Relaxed crystal structures

Pr3Ta2N6 (I4/mmm), relaxed in r2SCAN:
{"group": "I4/mmm", "cell": {"a": 4.051, "c": 19.957}, "sites": [["Pr", "2a", 0, 0, 0], ["Pr", "4e", 0, 0, 0.18], ["Ta", "4e", 0, 0, 0.3987], ["N", "4e", 0, 0, 0.3016], ["N", "8g", 0, 0.5, 0.0856]]}

ThTaN3 (Imma), relaxed in r2SCAN:
{"group": "Imma", "cell": {"a": 5.693, "b": 8.004, "c": 5.746}, "sites": [["Th", "4e", 0, 0.25, 0.5141], ["Ta", "4a", 0, 0, 0], ["N", "4e", 0, 0.25, 0.1021], ["N", "8g", 0.25, 0.9425, 0.25]]}

Sm3Ta2N6 (I4/mmm), relaxed in r2SCAN:
{"group": "I4/mmm", "cell": {"a": 4.021, "c": 19.429}, "sites": [["Sm", "2a", 0, 0, 0], ["Sm", "4e", 0, 0, 0.1795], ["Ta", "4e", 0, 0, 0.3989], ["N", "4e", 0, 0, 0.2993], ["N", "8g", 0, 0.5, 0.0846]]}

Hf4TaN5 (R-3m), relaxed in r2SCAN:
{"group": "R-3m", "cell": {"a": 3.183, "c": 38.843}, "sites": [["Ta", "3a", 0, 0, 0], ["Hf", "6c", 0, 0, 0.3986], ["Hf", "6c", 0, 0, 0.2002], ["N", "6c", 0, 0, 0.301], ["N", "6c", 0, 0, 0.0989], ["N", "3b", 0, 0, 0.5]]}

PrN2 (I4/mmm), relaxed in r2SCAN:
{"group": "I4/mmm", "cell": {"a": 3.652, "c": 6.274}, "sites": [["Pr", "2a", 0, 0, 0], ["N", "4e", 0, 0, 0.3948]]}

Pr3Nb2N6 (I4/mmm), relaxed in r2SCAN:
{"group": "I4/mmm", "cell": {"a": 4.058, "c": 19.925}, "sites": [["Pr", "2a", 0, 0, 0], ["Pr", "4e", 0, 0, 0.1791], ["Nb", "4e", 0, 0, 0.3981], ["N", "4e", 0, 0, 0.301], ["N", "8g", 0, 0.5, 0.0851]]}
